Relaxed structures from a DFT study of an O vacancy near the interface of amorphous HfO2 on amorphous In3GaZn2O8

They can include metastable forms and reference structures, such as a clean host or a free molecule. Learned potentials proposed many of the starting structures, and made any amorphous part.

A reaction's end (Ga10H2Hf40In30O159Zn20), relaxed in r2SCAN:
261
Lattice="11 0 0 0 11 0 0 0 26.6804" pbc="T T T"
O 4.339 5.754 0.32
In 1.719 9.264 0.258
O 5.06 0.02 0.505
Ga 0.833 4.096 0.735
O 3.47 8.274 0.716
O 10.499 5.403 0.896
In 9.62 1.847 0.952
Zn 5.071 1.887 1.077
O 0.4 7.796 1.115
O 7.001 5.314 1.424
Zn 6.902 7.405 1.415
O 7.41 9.67 1.47
O 8.85 7.355 1.568
In 9.61 9.4 1.79
O 0.58 2.625 1.904
O 0.698 10.223 1.896
In 1.874 0.965 1.989
O 1.938 5.068 1.966
In 4.859 9.522 1.955
In 3.656 6.518 2.104
Zn 7.221 0.428 2.288
In 8.881 5.277 2.335
O 3.568 2.17 2.405
Ga 0.731 6.47 2.396
O 9.232 0.415 2.474
O 6.426 2.288 2.504
Zn 5.929 4.131 2.461
O 5.382 7.622 2.744
O 9.139 3.21 2.755
O 3.125 10.422 2.928
Zn 3.027 3.81 3.278
O 2.113 7.353 3.286
O 4.596 5.035 3.459
O 5.782 10.723 3.533
O 10.506 5.936 3.652
In 1.534 9.261 3.706
Zn 4.244 0.872 3.823
O 10.265 9.1 3.882
Zn 7.748 2.454 3.971
In 10.992 3.397 3.974
O 0.688 1.285 4.248
O 7.892 5.634 4.232
In 9.94 0.136 4.517
In 5.776 6.606 4.648
In 9.241 7.387 4.668
O 1.853 3.966 4.767
O 7.289 8.124 4.831
O 8.007 0.717 4.94
In 6.644 9.965 5.317
O 3.497 1.362 5.473
O 9.8 3.692 5.633
O 7.058 3.114 5.68
O 3.844 6.943 5.651
O 1.85 9.311 5.76
Ga 8.086 4.673 5.861
In 1.542 1.172 6.217
In 2.611 5.301 6.178
O 6.318 5.541 6.346
O 4.747 9.73 6.319
O 10.665 0.051 6.513
O 9.902 7.941 6.546
Ga 3.362 8.487 6.527
Zn 5.489 3.601 6.84
Ga 4.261 0.432 6.891
In 7.628 1.446 6.984
Zn 0.321 9.175 6.981
O 7.483 10.367 7.183
O 5.562 1.588 7.405
O 1.03 5.575 7.446
O 3.808 4.244 7.453
O 8.812 5.325 7.465
In 10.613 4.008 7.641
O 2.732 0.321 7.881
O 0.87 2.277 7.906
Ga 9.134 7.077 7.942
O 9.092 2.361 8.081
Zn 6.358 6.101 8.152
O 2.862 8.098 8.265
In 10.33 0.592 8.556
O 6.312 4.084 8.736
O 7.521 7.615 8.709
O 0.524 9.771 8.854
Zn 1.471 6.729 8.978
In 7.036 9.747 9.094
Zn 2.158 1.943 9.332
O 10.414 7.05 9.273
Zn 5.428 1.342 9.435
In 4.306 4.485 9.497
In 2.661 9.82 9.505
O 7.296 1.12 9.632
O 4.95 10.397 9.582
In 8.053 3.497 9.672
O 9.087 10.037 9.728
O 10.154 4.271 9.756
O 5.267 6.443 9.79
O 3.996 2.478 9.88
O 2.664 5.635 10.255
Ga 10.53 8.809 10.251
O 10.477 1.204 10.507
O 2.325 0.475 10.727
O 1.349 7.997 10.699
Ga 9.807 5.919 10.769
O 8.019 5.31 10.938
In 7.037 7.097 10.947
In 3.769 7.221 11.061
In 8.544 0.595 11.221
O 1.709 2.982 11.217
O 6.656 9.123 11.162
O 9.193 7.685 11.342
In 10.65 3.067 11.513
O 8.532 2.738 11.607
O 3.543 9.165 11.595
Ga 5.149 10.154 11.559
Zn 0.784 0.404 11.861
In 3.569 1.925 11.928
O 10.848 9.701 12.088
O 5.441 0.926 12.177
O 4.13 4.065 12.176
In 2.085 4.794 12.157
O 10.884 5.241 12.176
O 5.42 6.809 12.509
In 1.352 8.331 12.775
O 8.142 10.741 13.049
O 10.786 1.556 13.134
In 9.152 8.813 13.101
Zn 7.996 3.539 13.237
Ga 5.096 5.155 13.243
O 2.631 6.607 13.2
O 2.573 0.994 13.56
O 5.217 9.925 13.641
H 6.499 4.448 13.676
H 7.272 2.217 13.807
O 10.719 7.484 13.873
Zn 5.877 8.127 13.938
O 1.213 3.933 13.978
O 7.722 7.762 14.091
Hf 6.419 0.505 14.224
Zn 3.389 10.376 14.306
O 9.112 4.55 14.407
Hf 10.921 5.557 14.354
Zn 9.726 0.712 14.62
Hf 1.145 2.022 14.688
O 2.234 8.778 14.674
O 4.374 5.277 14.966
O 5.135 2.009 15.102
Hf 3.123 7.005 15.321
O 0.449 10.95 15.367
O 8.086 0.344 15.459
Zn 8.259 6.721 15.55
O 4.887 7.992 15.633
O 10.383 2.425 15.654
O 1.467 5.923 15.804
Hf 5.706 3.887 15.854
O 2.438 2.395 16.232
O 9.961 5.934 16.231
O 5.82 10.824 16.186
O 6.925 5.427 16.346
O 3.089 10.726 16.27
O 7.419 2.799 16.408
Hf 9.207 3.852 16.446
Hf 1.334 9.744 16.651
Hf 4.297 1.192 16.853
O 7.616 7.941 17.046
Hf 5.793 8.958 17.171
Hf 7.764 0.919 17.338
O 2.482 7.837 17.269
O 4.631 3.479 17.389
O 10.773 8.291 17.356
O 0.11 4.119 17.587
Hf 0.625 6.42 17.628
O 9.468 10.695 17.69
Hf 1.984 3.328 17.916
O 9.228 2.1 18.245
O 8.598 4.669 18.221
O 5.913 1.295 18.333
Hf 7.055 6.041 18.327
Hf 9.024 8.817 18.33
O 5.279 7.409 18.393
O 4.467 9.923 18.503
O 7.2 10.034 18.506
O 1.275 10.682 18.46
O 3.35 1.901 18.668
O 2.163 5.202 18.698
O 0.88 2.144 19.128
Hf 10.472 0.575 19.236
O 5.964 4.841 19.343
Hf 3.578 8.164 19.345
Hf 10.029 3.694 19.436
Hf 5.237 3.014 19.476
O 10.662 5.893 19.49
O 8.313 7.2 19.485
O 1.474 7.74 19.733
O 9.996 9.48 20
Hf 5.882 10.708 20.027
Hf 2.489 0.686 20.084
O 6.828 2.473 20.521
Hf 1.511 5.801 20.628
O 3.611 6.591 20.635
O 4.51 1.056 20.725
O 9.813 1.957 20.71
O 8.707 4.521 20.736
O 2.709 9.723 20.724
O 5.071 9.048 20.895
O 0.626 0.194 21.003
O 0.48 4.009 21.025
O 4.264 3.706 21.14
Hf 9.281 6.37 21.13
Hf 0.691 9.086 21.188
O 7.325 10.674 21.366
O 2.289 1.936 21.71
O 0.088 6.996 21.874
Hf 7.487 3.515 22.016
Hf 0.308 2.161 22.081
O 8.025 7.635 22.09
Hf 4.381 5.518 22.208
O 6.395 5.227 22.38
O 2.247 5.656 22.524
Hf 3.896 9.149 22.581
Hf 4.141 2.164 22.652
Hf 8.199 9.55 22.658
O 1.955 8.578 22.815
O 10.214 9.417 22.794
O 4.189 0.046 23.108
O 8.84 5.376 23.08
O 6.18 2.381 23.257
O 8.895 2.626 23.282
O 4.788 7.383 23.264
O 4.024 4.073 23.617
O 0.596 0.689 23.721
O 0.433 3.268 23.808
Hf 7.25 6.609 23.8
Hf 1.343 6.882 23.822
O 8.608 10.939 24.247
O 7.26 8.671 24.256
Hf 9.722 4.22 24.542
O 3.208 1.85 24.551
Hf 7.517 1.722 24.683
Hf 10.499 10.263 24.689
O 6.126 0.206 24.917
O 10.923 5.923 24.895
O 3.736 9.213 24.851
O 5.75 5.808 24.993
O 2.796 6.317 25.044
O 0.578 8.517 25.233
Hf 4.119 0.132 25.257
Hf 1.168 1.905 25.268
O 8.041 3.53 25.492
O 8.395 6.29 25.486
Hf 3.86 4.325 25.59
Hf 4.479 7.396 25.589
Hf 7.274 9.909 26.075
O 10.837 0.579 26.199
O 10.596 3.133 26.192
O 9.281 9.166 26.21
O 5.294 3.154 26.339
O 2.166 3.522 26.273
Zn 6.753 4.704 26.302
Hf 10.023 7.129 26.348
O 2.378 0.326 26.501
O 6.038 8.303 26.549
O 7.925 0.979 26.637

A reaction's end (Ga10H2Hf40In30O159Zn20), relaxed in r2SCAN:
261
Lattice="11 0 0 0 11 0 0 0 26.6804" pbc="T T T"
O 4.344 5.741 0.322
In 1.722 9.25 0.261
O 5.061 0.01 0.508
Ga 0.839 4.082 0.74
O 3.476 8.263 0.717
O 10.506 5.391 0.902
In 9.625 1.834 0.952
Zn 5.069 1.875 1.083
O 0.401 7.786 1.119
O 7.007 5.299 1.423
Zn 6.902 7.387 1.416
O 7.411 9.661 1.473
O 8.85 7.343 1.567
In 9.61 9.39 1.79
O 0.583 2.611 1.909
O 0.698 10.216 1.897
In 1.882 0.956 1.983
O 1.941 5.056 1.974
In 4.863 9.511 1.957
In 3.659 6.508 2.106
Zn 7.22 0.417 2.293
In 8.886 5.268 2.34
O 3.572 2.162 2.419
Ga 0.734 6.459 2.402
O 9.232 0.407 2.477
O 6.435 2.279 2.498
Zn 5.928 4.121 2.461
O 9.147 3.202 2.762
O 5.386 7.612 2.751
O 3.126 10.412 2.929
Zn 3.03 3.802 3.296
O 2.116 7.348 3.286
O 4.601 5.027 3.464
O 5.779 10.715 3.541
O 10.505 5.933 3.66
In 1.53 9.254 3.705
Zn 4.234 0.857 3.838
O 10.258 9.094 3.883
Zn 7.75 2.449 3.968
In 10.997 3.386 3.99
O 7.89 5.632 4.236
O 0.689 1.28 4.265
In 9.943 0.13 4.521
In 5.768 6.595 4.661
In 9.238 7.383 4.676
O 1.856 3.966 4.784
O 8.003 0.705 4.94
O 7.282 8.113 4.865
In 6.637 9.959 5.329
O 3.49 1.353 5.49
O 9.794 3.671 5.644
O 7.049 3.114 5.675
O 3.834 6.932 5.667
O 1.841 9.322 5.758
Ga 8.089 4.666 5.859
In 1.535 1.156 6.24
In 2.608 5.283 6.219
O 4.742 9.725 6.332
O 6.318 5.53 6.361
O 10.649 0.056 6.528
Ga 3.348 8.486 6.525
O 9.903 7.951 6.553
Ga 4.256 0.428 6.909
Zn 5.498 3.609 6.875
In 7.631 1.455 6.962
Zn 0.318 9.19 6.993
O 7.466 10.381 7.205
O 5.565 1.591 7.413
O 3.825 4.256 7.501
O 8.821 5.329 7.451
O 1.022 5.544 7.484
In 10.584 3.994 7.677
O 2.729 0.303 7.9
O 0.856 2.267 7.933
Ga 9.145 7.069 7.94
O 9.079 2.352 8.086
Zn 6.349 6.092 8.166
O 2.822 8.105 8.254
In 10.313 0.61 8.582
O 7.534 7.591 8.732
O 6.334 4.099 8.796
O 0.493 9.791 8.87
Zn 1.48 6.723 8.998
In 7.034 9.714 9.098
O 10.417 7.043 9.278
Zn 5.415 1.342 9.425
Zn 2.123 1.953 9.375
In 2.638 9.799 9.528
In 4.316 4.478 9.557
O 4.978 10.406 9.59
O 7.284 1.245 9.714
O 9.056 10.073 9.746
In 8.028 3.405 9.756
O 10.07 4.256 9.807
O 5.262 6.456 9.797
O 3.973 2.461 9.889
O 2.653 5.637 10.277
Ga 10.509 8.82 10.258
O 10.415 1.266 10.538
O 2.311 0.464 10.743
O 1.327 8.03 10.708
Ga 9.824 5.93 10.777
In 7.01 7.098 10.964
O 8.023 5.311 11.114
In 3.772 7.176 11.148
O 6.665 9.126 11.167
In 8.523 0.619 11.264
O 1.655 2.961 11.256
O 9.18 7.69 11.326
O 3.55 9.156 11.576
Ga 5.151 10.136 11.557
In 10.587 3.088 11.653
Zn 0.752 0.418 11.84
O 8.459 2.788 11.799
In 3.572 1.926 11.944
O 4.146 4.062 12.141
O 10.81 9.716 12.086
O 5.441 0.893 12.241
In 2.117 4.764 12.184
O 10.903 5.271 12.178
O 5.408 6.756 12.508
In 1.326 8.354 12.787
Zn 7.762 4.335 12.925
O 8.079 10.717 13.05
In 9.126 8.811 13.095
O 10.781 1.496 13.172
Ga 5.408 4.958 13.172
O 2.575 6.609 13.201
H 7.638 2.136 13.507
O 2.602 0.991 13.581
O 5.202 9.839 13.658
O 10.697 7.51 13.883
O 1.185 3.91 13.976
Zn 5.852 8.018 13.952
O 7.716 7.732 14.078
Hf 6.375 0.387 14.229
H 7.586 2.238 14.26
Hf 10.933 5.581 14.348
Zn 3.375 10.349 14.319
O 9.123 4.593 14.358
Zn 9.761 0.657 14.704
Hf 1.154 2.002 14.692
O 2.25 8.751 14.68
O 4.423 5.241 14.878
O 5.21 1.981 15.067
Hf 3.157 6.93 15.265
O 0.482 10.924 15.389
O 8.08 0.283 15.461
Zn 8.277 6.71 15.545
O 10.383 2.402 15.661
O 4.889 7.94 15.652
Hf 5.716 3.907 15.812
O 1.492 5.903 15.804
O 2.462 2.392 16.218
O 9.986 5.936 16.232
O 5.794 10.77 16.166
O 7.46 2.776 16.32
O 6.942 5.413 16.347
O 3.102 10.722 16.283
Hf 9.217 3.86 16.398
Hf 1.372 9.704 16.666
Hf 4.317 1.201 16.828
O 7.628 7.919 17.044
Hf 5.798 8.921 17.178
Hf 7.783 0.909 17.333
O 2.497 7.811 17.281
O 4.653 3.455 17.358
O 10.79 8.275 17.363
O 0.12 4.1 17.572
Hf 0.65 6.41 17.631
O 9.482 10.676 17.682
Hf 1.989 3.31 17.908
O 8.607 4.635 18.194
O 5.928 1.283 18.3
O 9.221 2.072 18.253
Hf 7.07 6.016 18.329
Hf 9.036 8.798 18.325
O 5.296 7.377 18.403
O 4.482 9.886 18.512
O 7.21 10.022 18.494
O 1.292 10.652 18.47
O 3.363 1.883 18.654
O 2.178 5.174 18.702
O 0.885 2.12 19.113
Hf 10.481 0.551 19.237
O 5.975 4.814 19.337
Hf 3.581 8.132 19.336
Hf 10.034 3.671 19.418
Hf 5.243 2.992 19.462
O 10.672 5.867 19.484
O 8.329 7.178 19.481
O 1.477 7.712 19.732
O 10.005 9.463 19.997
Hf 5.895 10.681 20.025
Hf 2.503 0.66 20.072
O 6.832 2.445 20.509
Hf 1.518 5.774 20.629
O 3.616 6.569 20.637
O 4.521 1.033 20.712
O 9.825 1.936 20.706
O 8.709 4.499 20.718
O 2.722 9.696 20.72
O 5.092 9.031 20.907
O 0.64 0.172 21.001
O 0.485 3.985 21.019
O 4.278 3.684 21.136
Hf 9.291 6.345 21.126
Hf 0.702 9.065 21.186
O 7.344 10.654 21.358
O 2.3 1.916 21.698
O 0.097 6.973 21.873
Hf 7.494 3.49 22.003
Hf 0.319 2.14 22.075
O 8.036 7.612 22.086
Hf 4.389 5.496 22.207
O 6.404 5.204 22.377
O 2.253 5.632 22.526
Hf 4.147 2.144 22.647
Hf 3.906 9.13 22.578
Hf 8.209 9.528 22.655
O 1.962 8.557 22.813
O 10.223 9.396 22.792
O 4.195 0.029 23.105
O 8.85 5.354 23.071
O 6.187 2.359 23.248
O 8.899 2.607 23.277
O 4.794 7.361 23.264
O 4.032 4.052 23.617
O 0.605 0.67 23.719
O 0.437 3.248 23.805
Hf 7.258 6.588 23.796
Hf 1.351 6.862 23.82
O 8.614 10.919 24.243
O 7.267 8.651 24.253
O 3.211 1.832 24.548
Hf 9.727 4.203 24.538
Hf 7.524 1.704 24.677
Hf 10.506 10.246 24.686
O 3.745 9.196 24.849
O 6.132 0.188 24.917
O 10.93 5.905 24.897
O 5.758 5.791 24.994
O 2.803 6.3 25.044
O 0.584 8.5 25.235
Hf 4.125 0.116 25.255
Hf 1.173 1.891 25.265
O 8.045 3.512 25.486
O 8.405 6.269 25.481
Hf 3.864 4.311 25.59
Hf 4.487 7.38 25.587
Hf 7.281 9.893 26.074
O 10.842 0.565 26.196
O 10.602 3.122 26.194
O 9.286 9.15 26.211
O 5.296 3.14 26.343
O 2.172 3.506 26.277
Zn 6.76 4.684 26.302
Hf 10.03 7.112 26.349
O 2.383 0.311 26.502
O 6.045 8.287 26.55
O 7.935 0.962 26.632

A reaction's end (Ga10H2Hf40In30O159Zn20), relaxed in r2SCAN:
261
Lattice="11 0 0 0 11 0 0 0 26.6804" pbc="T T T"
O 4.34 5.754 0.321
In 1.72 9.264 0.26
O 5.062 0.019 0.506
Ga 0.834 4.096 0.736
O 3.471 8.274 0.717
O 10.5 5.403 0.897
In 9.621 1.847 0.953
Zn 5.072 1.887 1.078
O 0.401 7.795 1.116
O 7.001 5.314 1.425
Zn 6.904 7.405 1.417
O 7.412 9.67 1.471
O 8.851 7.354 1.57
In 9.611 9.4 1.792
O 0.58 2.625 1.905
O 0.698 10.223 1.897
In 1.874 0.965 1.99
O 1.939 5.067 1.967
In 4.86 9.521 1.956
In 3.657 6.518 2.106
Zn 7.222 0.429 2.288
In 8.882 5.276 2.336
O 3.569 2.17 2.406
Ga 0.732 6.469 2.397
O 9.233 0.415 2.475
O 6.427 2.287 2.505
Zn 5.929 4.13 2.462
O 5.383 7.622 2.745
O 9.14 3.209 2.757
O 3.125 10.421 2.929
Zn 3.027 3.809 3.28
O 2.114 7.352 3.287
O 4.597 5.034 3.46
O 5.784 10.723 3.533
O 10.507 5.934 3.653
In 1.535 9.261 3.708
Zn 4.245 0.872 3.823
O 10.266 9.1 3.883
Zn 7.748 2.453 3.973
In 10.992 3.398 3.975
O 0.688 1.286 4.249
O 7.894 5.633 4.234
In 9.941 0.136 4.518
In 5.777 6.605 4.649
In 9.242 7.386 4.669
O 1.854 3.963 4.77
O 7.29 8.124 4.83
O 8.008 0.716 4.942
In 6.644 9.964 5.317
O 3.499 1.363 5.473
O 9.802 3.692 5.635
O 7.06 3.113 5.684
O 3.846 6.942 5.652
O 1.851 9.308 5.761
Ga 8.087 4.672 5.864
In 1.543 1.175 6.217
In 2.613 5.3 6.18
O 6.319 5.541 6.348
O 4.747 9.729 6.318
O 10.668 0.052 6.514
O 9.903 7.94 6.548
Ga 3.363 8.486 6.528
Zn 5.49 3.6 6.841
Ga 4.261 0.431 6.89
In 7.628 1.443 6.987
Zn 0.321 9.176 6.982
O 7.484 10.364 7.183
O 5.563 1.587 7.407
O 1.032 5.575 7.447
O 3.809 4.243 7.456
O 8.812 5.324 7.468
In 10.615 4.008 7.642
O 2.732 0.322 7.881
O 0.871 2.277 7.908
Ga 9.135 7.077 7.944
O 9.092 2.36 8.085
Zn 6.358 6.103 8.152
O 2.866 8.097 8.267
In 10.333 0.592 8.557
O 6.314 4.083 8.738
O 7.522 7.614 8.71
O 0.527 9.77 8.853
Zn 1.472 6.729 8.978
In 7.038 9.749 9.095
Zn 2.16 1.942 9.333
O 10.415 7.05 9.274
Zn 5.428 1.339 9.437
In 4.309 4.484 9.5
In 2.663 9.82 9.505
O 7.294 1.103 9.629
O 4.946 10.394 9.585
In 8.057 3.503 9.671
O 9.091 10.035 9.728
O 10.158 4.273 9.758
O 5.269 6.443 9.791
O 3.998 2.477 9.881
O 2.666 5.635 10.256
Ga 10.533 8.809 10.251
O 10.479 1.204 10.508
O 2.327 0.474 10.728
O 1.35 7.997 10.699
Ga 9.811 5.921 10.772
O 8.022 5.311 10.942
In 7.04 7.098 10.948
In 3.771 7.222 11.06
In 8.546 0.593 11.22
O 1.71 2.982 11.218
O 6.656 9.123 11.163
O 9.196 7.685 11.344
In 10.651 3.067 11.513
O 8.531 2.737 11.603
O 3.543 9.164 11.602
Ga 5.149 10.153 11.561
Zn 0.786 0.404 11.863
In 3.571 1.925 11.929
O 10.852 9.701 12.089
O 5.442 0.925 12.178
O 4.132 4.066 12.176
In 2.086 4.795 12.157
O 10.886 5.241 12.178
O 5.421 6.809 12.51
In 1.357 8.332 12.775
O 8.146 10.741 13.049
O 10.787 1.558 13.134
In 9.156 8.813 13.102
Zn 7.997 3.541 13.234
Ga 5.096 5.156 13.243
O 2.631 6.606 13.203
O 2.575 0.994 13.561
O 5.22 9.926 13.643
H 6.499 4.448 13.677
H 7.277 2.216 13.806
O 10.722 7.484 13.873
Zn 5.88 8.128 13.939
O 1.216 3.934 13.98
O 7.725 7.762 14.091
Hf 6.421 0.505 14.225
Zn 3.392 10.376 14.307
O 9.115 4.549 14.406
Hf 10.923 5.558 14.355
Zn 9.729 0.712 14.621
Hf 1.147 2.024 14.689
O 2.236 8.779 14.676
O 4.376 5.277 14.967
O 5.136 2.009 15.102
Hf 3.125 7.005 15.322
O 0.45 10.949 15.368
O 8.088 0.344 15.46
Zn 8.261 6.72 15.55
O 4.889 7.992 15.633
O 10.386 2.425 15.656
O 1.469 5.923 15.806
Hf 5.708 3.887 15.853
O 2.44 2.396 16.233
O 9.963 5.934 16.231
O 5.823 10.825 16.187
O 6.927 5.427 16.346
O 3.091 10.726 16.271
O 7.421 2.799 16.408
Hf 9.209 3.852 16.446
Hf 1.336 9.744 16.651
Hf 4.299 1.193 16.854
O 7.617 7.941 17.047
Hf 5.794 8.958 17.172
Hf 7.765 0.919 17.339
O 2.485 7.837 17.27
O 4.635 3.478 17.389
O 10.775 8.291 17.357
O 0.111 4.119 17.588
Hf 0.627 6.421 17.629
O 9.469 10.695 17.69
Hf 1.985 3.328 17.916
O 9.229 2.101 18.246
O 8.599 4.668 18.221
O 5.915 1.295 18.334
Hf 7.057 6.041 18.328
Hf 9.026 8.817 18.33
O 5.281 7.41 18.394
O 4.469 9.923 18.503
O 7.201 10.034 18.508
O 1.276 10.683 18.46
O 3.352 1.902 18.669
O 2.165 5.201 18.699
O 0.881 2.144 19.128
Hf 10.474 0.575 19.236
O 5.965 4.841 19.343
Hf 3.579 8.164 19.346
Hf 10.03 3.694 19.437
Hf 5.239 3.015 19.476
O 10.663 5.893 19.491
O 8.315 7.2 19.486
O 1.475 7.74 19.734
O 9.998 9.48 20
Hf 5.884 10.708 20.029
Hf 2.491 0.686 20.084
O 6.829 2.474 20.522
Hf 1.512 5.8 20.629
O 3.612 6.592 20.636
O 4.511 1.056 20.726
O 9.815 1.957 20.71
O 8.709 4.521 20.737
O 2.71 9.723 20.724
O 5.072 9.048 20.896
O 0.627 0.194 21.003
O 0.481 4.009 21.026
O 4.265 3.706 21.141
Hf 9.282 6.37 21.131
Hf 0.692 9.086 21.189
O 7.326 10.674 21.368
O 2.29 1.936 21.711
O 0.089 6.996 21.875
Hf 7.489 3.516 22.017
Hf 0.309 2.16 22.082
O 8.026 7.635 22.091
Hf 4.382 5.518 22.209
O 6.396 5.227 22.381
O 2.248 5.656 22.525
Hf 3.898 9.149 22.582
Hf 4.142 2.164 22.653
Hf 8.2 9.551 22.66
O 1.956 8.578 22.815
O 10.215 9.417 22.795
O 4.19 0.045 23.108
O 8.841 5.376 23.081
O 6.181 2.381 23.258
O 8.896 2.626 23.283
O 4.789 7.383 23.264
O 4.025 4.073 23.618
O 0.597 0.689 23.722
O 0.434 3.268 23.809
Hf 7.251 6.61 23.801
Hf 1.345 6.882 23.823
O 8.609 10.94 24.248
O 7.261 8.672 24.257
Hf 9.723 4.219 24.543
O 3.209 1.85 24.552
Hf 7.518 1.723 24.684
Hf 10.5 10.263 24.69
O 6.127 0.206 24.917
O 10.923 5.923 24.896
O 3.737 9.212 24.851
O 5.751 5.808 24.994
O 2.797 6.317 25.045
O 0.579 8.517 25.234
Hf 4.12 0.132 25.258
Hf 1.17 1.905 25.269
O 8.042 3.53 25.492
O 8.396 6.29 25.488
Hf 3.861 4.325 25.591
Hf 4.48 7.396 25.59
Hf 7.275 9.909 26.076
O 10.838 0.579 26.2
O 10.597 3.133 26.193
O 9.282 9.166 26.211
O 5.295 3.153 26.34
O 2.168 3.522 26.274
Zn 6.755 4.705 26.303
Hf 10.024 7.128 26.35
O 2.38 0.326 26.502
O 7.925 0.979 26.639
O 6.04 8.302 26.55
